Relaxed structures from a DFT study of Al on Hf's site in a stack of monoclinic HfO2(010) between TiN(001) electrodes with 3.7 more O per nm²

They can include metastable forms and reference structures, such as a clean host or a free molecule. Learned potentials proposed many of the starting structures, and made any amorphous part.

A periodic cell (AlHf55N60O120Ti60), relaxed in r2SCAN:
296
Lattice="10.59 0 0 3.6134 10.0883 0 -0.6001 1.0899 30.2853" pbc="T T T"
N 8.731 0.334 0.049
Ti 4.929 3.248 0.001
N 4.653 1.189 0.107
N 11.119 2.044 0.102
N 7.003 2.869 0.109
N 2.914 3.73 0.072
N 9.371 4.523 0.122
N 11.774 6.199 0.081
N 7.639 7.069 0.098
N 3.503 7.951 0.067
N 9.995 8.73 0.142
N 5.895 9.641 0.096
N 5.285 5.414 0.158
N 6.7 0.765 2.128
N 2.586 1.614 2.115
N 9.065 2.442 2.121
N 4.952 3.284 2.124
N 11.437 4.126 2.116
N 3.216 5.822 2.112
N 9.688 6.631 2.126
N 5.579 7.515 2.104
N 12.047 8.322 2.112
N 7.948 9.172 2.148
N 3.825 10.023 2.1
Ti 8.755 0.336 2.167
Ti 4.648 1.169 2.187
Ti 11.117 2.032 2.165
Ti 7.008 2.875 2.192
Ti 2.894 3.719 2.178
Ti 9.377 4.532 2.191
N 7.321 4.967 2.154
Ti 5.28 5.403 2.198
Ti 11.748 6.213 2.187
Ti 7.632 7.073 2.195
Ti 3.516 7.937 2.176
Ti 9.993 8.739 2.195
Ti 5.887 9.609 2.179
Ti 4.951 3.277 4.249
Ti 5.573 7.499 4.228
Ti 12.044 8.333 4.248
N 8.754 0.337 4.281
Ti 6.703 0.753 4.284
N 4.641 1.179 4.277
Ti 2.58 1.606 4.274
N 11.118 2.021 4.272
Ti 9.07 2.43 4.267
N 7.011 2.857 4.287
N 2.897 3.708 4.262
Ti 11.435 4.119 4.283
N 9.376 4.535 4.28
Ti 7.319 4.953 4.311
N 5.264 5.388 4.277
Ti 3.211 5.812 4.253
N 11.74 6.225 4.27
Ti 9.678 6.639 4.27
N 7.626 7.064 4.279
N 3.516 7.915 4.266
N 9.996 8.742 4.287
Ti 7.945 9.169 4.303
N 5.884 9.591 4.271
Ti 3.826 10.017 4.261
Ti 2.899 3.707 6.34
Ti 5.266 5.389 6.348
Ti 11.733 6.241 6.347
Ti 8.77 0.319 6.395
N 6.703 0.744 6.444
Ti 4.634 1.186 6.37
N 2.58 1.592 6.422
Ti 0.525 2.019 6.378
N 9.07 2.425 6.445
Ti 7.011 2.835 6.383
N 4.951 3.274 6.397
N 11.434 4.129 6.422
Ti 9.379 4.517 6.37
N 7.316 4.941 6.441
N 3.203 5.815 6.382
N 9.668 6.635 6.426
Ti 7.593 7.058 6.372
N 5.565 7.484 6.378
Ti 3.522 7.919 6.353
N 12.045 8.325 6.416
Ti 10.001 8.734 6.38
N 7.937 9.164 6.435
Ti 5.872 9.562 6.362
N 3.831 10.004 6.42
N 4.63 1.172 8.442
N 2.899 3.711 8.395
N 5.264 5.372 8.436
N 11.694 6.256 8.431
N 7.579 7.053 8.427
N 3.511 7.928 8.39
N 8.779 0.304 8.471
Ti 2.544 1.576 8.548
N 0.55 2.024 8.469
N 7.011 2.809 8.472
N 9.398 4.507 8.474
N 9.984 8.723 8.484
N 5.878 9.579 8.454
Ti 6.728 0.792 8.596
Ti 11.471 4.209 8.611
Ti 7.277 4.883 8.57
Ti 3.248 5.842 8.565
Ti 9.623 6.59 8.576
Ti 7.944 9.194 8.558
Ti 9.172 2.436 8.676
Ti 4.86 3.277 8.653
Ti 11.977 8.29 8.735
Ti 3.822 9.882 8.711
Ti 5.616 7.479 8.814
O 3.162 6.106 10.309
O 4.833 3.196 10.451
O 11.743 4.246 10.523
O 7.33 4.504 10.494
O 9.264 6.656 10.47
O 5.542 7.655 10.547
O 8.141 9.321 10.528
O 6.998 0.856 10.593
O 2.354 1.513 10.552
O 9.447 2.179 10.592
O 11.72 8.501 10.61
O 3.679 9.681 10.631
Hf 6.468 2.731 11.42
Hf 9.793 8.384 11.441
Hf 0.791 2.513 11.496
Hf 12.484 10.402 11.62
Al 4.425 8.278 11.818
Hf 3.537 0.457 11.879
Hf 2.581 5.362 11.993
Hf 8.096 5.637 11.97
O 5.091 1.553 12.561
O 4.186 6.645 12.631
O 10.272 1.422 12.811
O 9.569 6.848 12.842
O 5.697 9.236 12.813
O 6.543 4.148 12.95
O 11.041 9.293 12.934
O 7.684 1.741 12.999
O 1.162 3.996 13.006
O 9.122 4.31 13.03
O 3.089 9.015 12.985
O 2.317 1.661 13.119
O 3.773 4.179 13.078
O 8.383 9.205 13.054
O 12.18 6.574 13.219
O 6.889 6.664 13.169
Hf 5.237 5.496 13.924
Hf 10.571 5.494 14.036
Hf 9.769 10.559 14.018
Hf 4.443 10.469 14.075
Hf 7.921 3.269 14.446
Hf 12.363 8.257 14.445
Hf 2.598 3.229 14.503
Hf 7.096 8.245 14.457
O 5.381 7.188 15.139
O 0.955 2.082 15.247
O 6.25 2.157 15.151
O 10.726 7.17 15.244
O 4.062 4.596 15.538
O 9.356 4.584 15.543
O 3.199 9.613 15.522
O 5.885 9.629 15.529
O 8.529 9.644 15.527
O 11.157 9.662 15.538
O 1.397 4.596 15.573
O 6.709 4.612 15.561
O 3.609 2.096 15.846
O 8.864 2.113 15.853
O 2.741 7.155 15.87
O 8.03 7.167 15.874
Hf 5.278 3.218 16.59
Hf 10.555 3.186 16.616
Hf 4.43 8.213 16.601
Hf 9.729 8.25 16.611
Hf 2.672 5.464 17.046
Hf 7.142 10.509 17.037
Hf 12.412 10.513 17.046
Hf 7.963 5.461 17.05
O 5.221 1.491 17.737
O 4.379 6.522 17.745
O 10.487 1.482 17.761
O 9.658 6.533 17.757
O 1.232 4.068 18.091
O 6.531 4.074 18.09
O 3.038 9.108 18.148
O 5.693 9.115 18.066
O 10.987 9.125 18.08
O 3.881 4.065 18.153
O 9.169 4.069 18.164
O 8.335 9.119 18.156
O 2.565 1.48 18.484
O 7.857 1.488 18.498
O 7.017 6.524 18.497
O 12.316 6.522 18.499
Hf 5.309 5.446 19.2
Hf 10.599 5.454 19.197
Hf 4.468 10.489 19.187
Hf 9.761 10.507 19.196
Hf 2.603 3.189 19.625
Hf 7.899 3.198 19.64
Hf 7.061 8.239 19.623
Hf 12.355 8.237 19.631
O 0.899 2.111 20.333
O 6.187 2.124 20.341
O 5.35 7.162 20.328
O 10.644 7.166 20.33
O 4.032 4.574 20.669
O 9.331 4.578 20.682
O 3.195 9.617 20.664
O 5.835 9.614 20.729
O 8.485 9.626 20.665
O 11.131 9.621 20.741
O 1.379 4.563 20.75
O 6.676 4.575 20.76
O 3.534 2.12 21.083
O 8.855 2.12 21.069
O 2.703 7.152 21.072
O 7.999 7.163 21.073
Hf 5.232 3.189 21.79
Hf 10.544 3.173 21.782
Hf 4.395 8.217 21.769
Hf 9.696 8.225 21.78
Hf 2.636 5.436 22.221
Hf 7.942 5.472 22.228
Hf 7.086 10.487 22.211
Hf 12.395 10.506 22.217
O -0.111 1.485 22.973
O 5.144 1.51 22.968
O 4.324 6.517 22.958
O 9.624 6.537 22.971
O 1.214 4.022 23.291
O 3.841 4.038 23.3
O 6.494 4.058 23.306
O 9.169 4.085 23.324
O 3 9.101 23.286
O 5.649 9.075 23.251
O 8.299 9.108 23.261
O 10.965 9.095 23.264
O 7.805 1.527 23.586
O 1.632 6.515 23.592
O 6.958 6.52 23.639
O 2.502 1.426 23.678
Hf 9.773 10.484 24.321
Hf 5.283 5.439 24.369
Hf 10.602 5.42 24.383
Hf 4.426 10.405 24.377
Hf 2.619 3.11 24.806
Hf 7.931 3.221 24.798
Hf 7.101 8.24 24.815
Hf 12.372 8.191 24.802
O 5.482 7.024 25.641
O 10.763 7.122 25.64
O 6.405 1.964 25.683
O 8.581 9.54 25.729
O 1.054 1.825 25.826
O 4.001 4.474 25.775
O 3.247 9.336 25.796
O 5.814 9.526 25.849
O 11.198 9.7 25.84
O 1.354 4.349 25.893
O 9.368 4.577 25.866
O 9.035 2.097 26.041
O 6.695 4.464 26.046
O 2.772 6.807 25.988
O 8.199 7.091 26.035
O 3.656 2.036 26.292
Hf 9.771 8.369 26.834
Hf 5.228 3.152 26.945
Hf 4.249 7.989 26.858
Hf 10.502 3.139 27.197
Hf 7.957 1.052 27.415
Hf 2.54 5.256 27.387
Hf 8.136 5.584 27.363
Hf 5.943 10.876 27.392
O 9.886 1.256 28.244
O 11.186 5.038 28.221
O 6.325 2.01 28.278
O 1.714 2.584 28.265
O 8.702 3.744 28.269
O 4.14 4.272 28.316
O 5.03 9.097 28.334
O 11.082 9.353 28.297
O 6.521 5.999 28.374
O 3.066 6.961 28.369
O 9.116 7.231 28.365
O 7.53 10.319 28.378
Ti 10.936 5.238 30.128
Ti 8.493 3.616 30.246
Ti 6.614 6.079 30.187
Ti 11.396 9.35 30.242
Ti 7.453 10.252 30.187
Ti 3.142 11.099 30.164
Ti 6.131 1.903 30.276
Ti 1.952 2.648 30.252
Ti 2.677 6.977 30.268
Ti 9.055 7.646 30.27
Ti 5.016 8.681 30.252

A periodic cell (AlHf55N60O120Ti60), relaxed in r2SCAN:
296
Lattice="10.59 0 0 3.6134 10.0883 0 -0.6001 1.0899 30.2853" pbc="T T T"
Ti 4.9 3.271 0.002
N 8.704 0.363 0.056
N 4.621 1.216 0.11
N 11.091 2.068 0.11
N 6.977 2.895 0.109
N 2.888 3.753 0.069
N 9.341 4.547 0.122
N 11.745 6.223 0.08
N 7.61 7.096 0.101
N 3.475 7.976 0.071
N 9.968 8.753 0.144
N 5.864 9.666 0.101
N 5.257 5.442 0.157
N 6.668 0.795 2.128
N 2.553 1.644 2.121
N 9.033 2.472 2.127
N 4.92 3.313 2.124
N 11.405 4.154 2.117
N 3.184 5.85 2.111
N 9.656 6.659 2.122
N 5.546 7.544 2.107
N 12.017 8.351 2.112
N 7.914 9.201 2.149
N 3.793 10.053 2.109
Ti 8.723 0.368 2.167
Ti 4.616 1.202 2.189
Ti 11.085 2.064 2.169
Ti 6.975 2.905 2.194
Ti 2.862 3.745 2.177
Ti 9.346 4.56 2.188
N 7.287 4.998 2.152
Ti 5.246 5.433 2.197
Ti 11.716 6.24 2.186
Ti 7.599 7.099 2.198
Ti 3.483 7.966 2.181
Ti 9.962 8.768 2.197
Ti 5.853 9.642 2.184
Ti 4.914 3.312 4.248
Ti 5.534 7.533 4.234
Ti 12.009 8.365 4.245
N 8.716 0.373 4.276
Ti 6.664 0.788 4.277
N 4.604 1.212 4.28
Ti 2.543 1.644 4.289
N 11.082 2.058 4.284
Ti 9.031 2.468 4.289
N 6.971 2.894 4.29
N 2.86 3.741 4.269
Ti 11.4 4.151 4.281
N 9.339 4.571 4.278
Ti 7.281 4.988 4.302
N 5.227 5.423 4.279
Ti 3.176 5.843 4.254
N 11.704 6.257 4.267
Ti 9.641 6.671 4.272
N 7.588 7.099 4.279
N 3.48 7.949 4.268
N 9.959 8.775 4.284
Ti 7.907 9.203 4.295
N 5.846 9.627 4.274
Ti 3.789 10.058 4.271
Ti 11.702 6.269 6.341
Ti 3.481 7.956 6.349
Ti 8.717 0.355 6.387
N 6.655 0.78 6.436
Ti 4.59 1.218 6.374
N 2.539 1.634 6.437
Ti 11.078 2.074 6.393
N 9.021 2.471 6.447
Ti 6.955 2.877 6.383
N 4.913 3.311 6.401
Ti 2.869 3.743 6.358
N 11.395 4.165 6.422
Ti 9.333 4.569 6.367
N 7.27 4.985 6.439
Ti 5.22 5.429 6.352
N 3.164 5.851 6.384
N 9.63 6.674 6.418
Ti 7.547 7.103 6.364
N 5.52 7.525 6.387
N 12.006 8.36 6.407
Ti 9.956 8.766 6.37
N 7.897 9.198 6.435
Ti 5.84 9.603 6.362
N 3.789 10.055 6.426
N 8.71 0.347 8.416
N 2.874 3.744 8.404
N 9.346 4.564 8.448
N 5.221 5.424 8.436
N 11.663 6.291 8.427
N 7.526 7.096 8.433
N 3.453 7.983 8.415
N 5.84 9.626 8.444
N 4.594 1.198 8.454
N 6.957 2.842 8.5
N 9.948 8.752 8.476
Ti 6.671 0.768 8.597
Ti 2.554 1.61 8.56
N 0.491 2.108 8.599
Ti 9.03 2.512 8.595
Ti 11.416 4.247 8.626
Ti 7.224 4.993 8.587
Ti 3.201 5.873 8.59
Ti 9.602 6.638 8.56
Ti 7.888 9.198 8.588
Ti 3.767 9.998 8.641
Ti 4.859 3.31 8.691
Ti 11.978 8.325 8.708
Ti 5.527 7.556 8.8
O 3.116 6.021 10.335
O 9.275 6.678 10.445
O 4.924 3.219 10.473
O 11.629 4.198 10.505
O 7.308 4.623 10.468
O 5.377 7.75 10.534
O 8.108 9.272 10.522
O 3.62 10.227 10.502
O 6.931 0.731 10.579
O 2.42 1.542 10.585
O 9.051 2.301 10.588
O 11.772 8.52 10.581
Hf 0.548 2.311 11.07
Hf 6.64 2.713 11.328
Hf 9.817 8.389 11.418
Hf 12.443 10.373 11.627
Hf 3.609 0.49 11.903
Hf 2.628 5.199 12.027
Hf 8.178 5.621 11.984
Al 4.55 8.082 12.041
O 5.232 1.514 12.489
O 10.392 1.432 12.716
O 4.25 6.481 12.688
O 9.67 6.806 12.806
O 6.644 4.081 12.918
O 3.15 8.959 12.862
O 5.757 9.157 12.856
O 11.092 9.235 12.935
O 7.777 1.67 12.993
O 1.257 3.921 13.018
O 9.194 4.268 13.026
O 8.444 9.173 13.039
O 3.877 4.058 13.111
O 12.275 6.498 13.21
O 6.948 6.626 13.163
O 2.591 1.464 13.372
Hf 5.335 5.37 13.967
Hf 10.663 5.416 14.013
Hf 4.512 10.488 14.045
Hf 9.816 10.53 14.004
Hf 7.992 3.227 14.434
Hf 12.414 8.198 14.415
Hf 2.652 3.173 14.514
Hf 7.137 8.227 14.456
O 6.28 2.133 15.125
O 5.439 7.133 15.131
O 0.968 2.057 15.239
O 10.788 7.132 15.215
O 9.405 4.544 15.532
O 6.771 4.568 15.547
O 3.245 9.567 15.454
O 8.568 9.618 15.517
O 11.206 9.619 15.526
O 1.439 4.562 15.596
O 4.121 4.556 15.559
O 5.917 9.578 15.557
O 3.628 2.087 15.941
O 8.899 2.075 15.855
O 2.79 7.12 15.863
O 8.085 7.135 15.865
Hf 5.325 3.162 16.608
Hf 10.598 3.161 16.621
Hf 4.479 8.179 16.576
Hf 9.784 8.211 16.586
Hf 2.723 5.43 17.046
Hf 8.016 5.434 17.042
Hf 7.181 10.465 17.048
Hf 12.458 10.472 17.032
O -0.051 1.441 17.746
O 5.283 1.44 17.738
O 4.431 6.492 17.738
O 9.715 6.495 17.738
O 1.276 4.031 18.103
O 6.577 4.043 18.086
O 3.082 9.073 18.129
O 5.732 9.075 18.077
O 11.033 9.087 18.07
O 3.929 4.035 18.168
O 9.213 4.038 18.162
O 8.386 9.073 18.156
O 2.619 1.433 18.513
O 7.911 1.446 18.498
O 1.773 6.486 18.502
O 7.068 6.489 18.498
Hf 5.349 5.418 19.196
Hf 10.64 5.425 19.196
Hf 4.507 10.457 19.183
Hf 9.808 10.464 19.196
Hf 2.639 3.159 19.625
Hf 7.935 3.166 19.632
Hf 7.097 8.211 19.617
Hf 12.396 8.208 19.618
O 0.927 2.084 20.331
O 6.22 2.093 20.335
O 5.386 7.131 20.329
O 10.677 7.141 20.323
O 4.066 4.551 20.674
O 9.364 4.552 20.679
O 3.228 9.59 20.656
O 5.868 9.583 20.736
O 8.519 9.601 20.666
O 11.169 9.589 20.739
O 1.411 4.536 20.754
O 6.711 4.543 20.759
O 3.565 2.097 21.093
O 8.884 2.095 21.071
O 2.736 7.128 21.07
O 8.033 7.138 21.073
Hf 10.574 3.149 21.777
Hf 5.264 3.163 21.784
Hf 4.427 8.193 21.762
Hf 9.728 8.199 21.774
Hf 2.664 5.414 22.218
Hf 7.968 5.45 22.224
Hf 7.114 10.464 22.212
Hf 12.422 10.484 22.216
O -0.085 1.463 22.973
O 5.172 1.49 22.972
O 4.347 6.499 22.959
O 9.65 6.515 22.968
O 1.235 4.001 23.294
O 3.865 4.016 23.299
O 6.514 4.038 23.308
O 9.191 4.063 23.325
O 3.026 9.08 23.282
O 5.674 9.053 23.255
O 8.327 9.086 23.263
O 10.989 9.075 23.265
O 7.829 1.507 23.591
O 1.655 6.493 23.591
O 6.981 6.499 23.637
O 2.528 1.404 23.684
Hf 9.796 10.463 24.321
Hf 5.301 5.422 24.366
Hf 10.62 5.402 24.382
Hf 4.448 10.385 24.374
Hf 2.63 3.099 24.799
Hf 7.944 3.211 24.793
Hf 7.117 8.226 24.81
Hf 12.394 8.173 24.795
O 5.502 7.01 25.638
O 10.788 7.103 25.641
O 6.425 1.944 25.702
O 8.599 9.527 25.732
O 1.058 1.813 25.825
O 4.007 4.464 25.768
O 3.267 9.317 25.791
O 11.218 9.681 25.839
O 1.358 4.336 25.896
O 9.37 4.571 25.866
O 5.832 9.51 25.858
O 9.042 2.092 26.042
O 6.698 4.453 26.047
O 2.796 6.791 25.986
O 8.223 7.075 26.021
O 3.657 2.027 26.295
Hf 9.788 8.351 26.828
Hf 5.221 3.147 26.945
Hf 4.268 7.975 26.857
Hf 10.492 3.142 27.193
Hf 7.933 1.055 27.4
Hf 2.532 5.256 27.386
Hf 8.115 5.584 27.358
Hf 5.929 10.879 27.388
O 11.172 5.051 28.219
O 9.86 1.271 28.251
O 6.312 2.021 28.286
O 1.698 2.593 28.266
O 8.69 3.761 28.271
O 4.132 4.28 28.312
O 5.008 9.112 28.336
O 11.06 9.367 28.3
O 6.501 6.029 28.366
O 3.042 6.974 28.368
O 9.094 7.245 28.365
O 7.509 10.339 28.39
Ti 10.911 5.261 30.123
Ti 1.928 2.67 30.248
Ti 8.462 3.64 30.24
Ti 6.586 6.106 30.183
Ti 11.366 9.375 30.247
Ti 7.423 10.277 30.194
Ti 3.112 11.126 30.163
Ti 6.105 1.927 30.281
Ti 2.649 7.004 30.26
Ti 9.026 7.674 30.26
Ti 4.985 8.709 30.251

A periodic cell (AlHf55N60O120Ti60), relaxed in r2SCAN:
296
Lattice="10.59 0 0 3.6134 10.0883 0 -0.6001 1.0899 30.2853" pbc="T T T"
N 8.711 0.351 0.043
Ti 4.908 3.264 0
N 4.626 1.207 0.104
N 11.098 2.058 0.106
N 6.984 2.884 0.103
N 2.894 3.744 0.062
N 9.347 4.535 0.115
N 11.751 6.214 0.078
N 7.616 7.086 0.097
N 3.483 7.965 0.07
N 9.975 8.741 0.138
N 5.873 9.658 0.094
N 5.263 5.434 0.152
N 6.675 0.782 2.12
N 2.56 1.633 2.115
N 9.041 2.459 2.119
N 4.927 3.302 2.117
N 11.413 4.142 2.11
N 7.296 4.985 2.144
N 3.192 5.839 2.107
N 9.664 6.647 2.117
N 5.555 7.534 2.102
N 12.025 8.34 2.106
N 7.922 9.19 2.141
N 3.801 10.042 2.101
Ti 8.729 0.357 2.159
Ti 4.624 1.19 2.182
Ti 11.092 2.052 2.162
Ti 6.982 2.892 2.187
Ti 2.87 3.734 2.17
Ti 9.354 4.547 2.181
Ti 5.253 5.422 2.192
Ti 11.725 6.229 2.182
Ti 7.607 7.089 2.193
Ti 3.493 7.954 2.178
Ti 9.969 8.757 2.192
Ti 5.862 9.63 2.179
Ti 4.922 3.298 4.238
Ti 3.185 5.83 4.247
Ti 5.545 7.52 4.236
Ti 12.018 8.354 4.237
N 8.724 0.359 4.27
Ti 6.674 0.774 4.262
N 4.613 1.199 4.272
Ti 2.549 1.63 4.285
N 11.09 2.045 4.277
Ti 9.04 2.453 4.282
N 6.98 2.879 4.279
N 2.869 3.728 4.262
Ti 11.409 4.137 4.271
N 9.349 4.558 4.268
Ti 7.292 4.974 4.291
N 5.236 5.408 4.268
N 11.714 6.245 4.263
Ti 9.653 6.658 4.264
N 7.599 7.086 4.266
N 3.489 7.936 4.264
N 9.968 8.762 4.279
Ti 7.915 9.191 4.286
N 5.854 9.614 4.267
Ti 3.796 10.046 4.258
Ti 5.231 5.403 6.335
Ti 11.714 6.261 6.336
Ti 7.575 7.088 6.344
Ti 3.481 7.944 6.341
Ti 8.724 0.336 6.383
N 6.663 0.765 6.425
Ti 4.601 1.201 6.363
N 2.548 1.62 6.425
Ti 11.083 2.056 6.388
N 9.029 2.456 6.433
Ti 6.966 2.856 6.367
N 4.922 3.294 6.388
Ti 2.874 3.729 6.351
N 11.404 4.152 6.414
Ti 9.348 4.557 6.355
N 7.284 4.967 6.422
N 3.175 5.837 6.375
N 9.646 6.661 6.411
N 5.533 7.509 6.384
N 12.016 8.345 6.4
Ti 9.969 8.757 6.363
N 7.908 9.185 6.428
Ti 5.849 9.595 6.352
N 3.797 10.039 6.419
N 8.71 0.33 8.403
N 4.603 1.181 8.442
N 2.883 3.726 8.391
N 9.356 4.555 8.435
N 5.241 5.395 8.405
N 11.681 6.281 8.431
N 7.566 7.071 8.397
N 3.468 7.963 8.424
N 5.847 9.608 8.435
Ti 2.563 1.6 8.537
N 6.966 2.83 8.481
N 9.954 8.743 8.481
Ti 6.679 0.751 8.618
N 0.493 2.098 8.585
Ti 9.026 2.496 8.582
Ti 11.426 4.25 8.621
Ti 7.248 4.964 8.557
Ti 3.219 5.857 8.588
Ti 9.605 6.629 8.559
Ti 7.898 9.197 8.593
Ti 4.875 3.296 8.681
Ti 5.57 7.509 8.688
Ti 11.985 8.315 8.742
Ti 3.778 9.962 8.657
O 3.183 5.926 10.334
O 5.629 7.551 10.445
O 4.962 3.192 10.459
O 11.615 4.187 10.499
O 7.333 4.617 10.456
O 9.301 6.665 10.466
O 8.088 9.281 10.537
O 3.588 10.243 10.48
O 6.903 0.728 10.577
O 2.43 1.545 10.551
O 9.009 2.312 10.563
O 11.76 8.515 10.599
Hf 0.531 2.279 10.971
Hf 6.684 2.713 11.317
Hf 9.792 8.413 11.427
Hf 12.47 10.356 11.708
Hf 3.617 0.567 11.907
Hf 8.152 5.642 11.965
Hf 2.59 5.277 12.063
Al 5.331 7.641 12.108
O 5.243 1.568 12.506
O 10.424 1.532 12.671
O 4.193 6.516 12.761
O 5.742 9.191 12.84
O 6.63 4.148 12.925
O 6.767 6.793 12.938
O 9.538 6.868 12.872
O 11.001 9.249 12.939
O 7.78 1.695 13.01
O 9.158 4.317 13.042
O 1.238 4.035 13.08
O 3.833 4.084 13.122
O 2.979 9.206 13.053
O 8.393 9.242 13.061
O 12.191 6.599 13.187
O 2.553 1.488 13.359
Hf 5.276 5.317 14.027
Hf 10.626 5.471 14.038
Hf 4.439 10.479 14.005
Hf 9.792 10.557 14.015
Hf 7.981 3.249 14.448
Hf 12.401 8.251 14.448
Hf 2.59 3.178 14.517
Hf 7.151 8.29 14.497
O 6.257 2.171 15.131
O 5.466 7.135 15.123
O 0.917 2.068 15.226
O 10.771 7.149 15.265
O 6.744 4.601 15.548
O 9.379 4.559 15.549
O 5.921 9.591 15.548
O 8.559 9.633 15.541
O 11.193 9.655 15.54
O 1.407 4.577 15.634
O 4.09 4.553 15.576
O 3.265 9.592 15.552
O 8.081 7.135 15.842
O 8.873 2.093 15.874
O 2.799 7.12 15.853
O 3.594 2.1 15.954
Hf 5.297 3.161 16.632
Hf 10.58 3.171 16.631
Hf 4.48 8.18 16.578
Hf 9.773 8.227 16.613
Hf 2.694 5.447 17.064
Hf 7.997 5.445 17.056
Hf 7.155 10.485 17.067
Hf 12.458 10.483 17.051
O 5.263 1.448 17.751
O 10.522 1.463 17.773
O 4.41 6.499 17.75
O 9.679 6.514 17.765
O 1.253 4.041 18.128
O 6.558 4.053 18.09
O 5.718 9.09 18.078
O 11.023 9.099 18.084
O 3.906 4.045 18.179
O 9.189 4.054 18.173
O 3.073 9.079 18.164
O 8.367 9.087 18.168
O 2.6 1.445 18.53
O 7.893 1.457 18.514
O 1.745 6.504 18.507
O 7.04 6.506 18.495
Hf 5.331 5.427 19.207
Hf 10.619 5.435 19.211
Hf 4.489 10.464 19.199
Hf 9.796 10.472 19.212
Hf 2.618 3.172 19.641
Hf 7.921 3.172 19.645
Hf 7.083 8.22 19.629
Hf 12.384 8.219 19.637
O 6.204 2.103 20.344
O 5.373 7.139 20.339
O 10.666 7.149 20.341
O 0.914 2.089 20.352
O 4.049 4.559 20.683
O 9.348 4.559 20.69
O 3.215 9.6 20.68
O 5.856 9.589 20.743
O 8.506 9.608 20.677
O 11.155 9.6 20.75
O 1.393 4.547 20.768
O 6.695 4.552 20.765
O 3.551 2.105 21.102
O 8.87 2.103 21.082
O 2.726 7.133 21.078
O 8.02 7.142 21.077
Hf 5.249 3.171 21.794
Hf 10.559 3.156 21.792
Hf 4.415 8.198 21.776
Hf 9.714 8.206 21.787
Hf 2.651 5.42 22.23
Hf 7.954 5.455 22.233
Hf 7.101 10.471 22.22
Hf 12.412 10.49 22.228
O -0.101 1.471 22.988
O 5.159 1.496 22.978
O 4.334 6.504 22.971
O 9.634 6.522 22.98
O 1.224 4.007 23.304
O 3.854 4.022 23.307
O 6.505 4.044 23.313
O 9.18 4.07 23.333
O 3.015 9.085 23.295
O 5.663 9.059 23.263
O 8.314 9.092 23.27
O 10.979 9.081 23.273
O 7.815 1.514 23.596
O 1.641 6.501 23.597
O 6.968 6.507 23.642
O 2.515 1.409 23.69
Hf 9.785 10.471 24.328
Hf 5.293 5.425 24.375
Hf 10.61 5.408 24.39
Hf 4.437 10.389 24.384
Hf 2.623 3.102 24.808
Hf 7.936 3.213 24.801
Hf 7.108 8.23 24.818
Hf 12.383 8.178 24.806
O 5.493 7.013 25.645
O 10.777 7.108 25.649
O 6.413 1.952 25.697
O 8.589 9.532 25.737
O 1.053 1.816 25.832
O 4.001 4.464 25.775
O 3.257 9.321 25.803
O 11.209 9.689 25.845
O 1.353 4.339 25.901
O 9.366 4.57 25.872
O 5.823 9.514 25.862
O 9.037 2.09 26.044
O 2.785 6.791 25.989
O 8.214 7.078 26.028
O 6.695 4.457 26.051
O 3.652 2.027 26.3
Hf 9.78 8.36 26.834
Hf 5.22 3.146 26.948
Hf 4.257 7.973 26.861
Hf 10.493 3.14 27.195
Hf 7.944 1.055 27.415
Hf 2.527 5.252 27.395
Hf 8.122 5.584 27.364
Hf 5.927 10.877 27.395
O 9.877 1.264 28.248
O 11.164 5.045 28.22
O 6.311 2.011 28.283
O 1.707 2.599 28.265
O 8.684 3.743 28.268
O 4.135 4.28 28.314
O 5.012 9.101 28.339
O 11.07 9.36 28.3
O 6.506 6.021 28.367
O 3.042 6.968 28.369
O 9.097 7.244 28.367
O 7.512 10.327 28.385
Ti 10.913 5.251 30.13
Ti 1.938 2.663 30.242
Ti 8.464 3.629 30.232
Ti 6.595 6.097 30.183
Ti 4.993 8.693 30.244
Ti 11.375 9.364 30.244
Ti 7.427 10.265 30.191
Ti 3.121 11.116 30.168
Ti 6.11 1.914 30.278
Ti 2.654 6.994 30.263
Ti 9.034 7.669 30.259
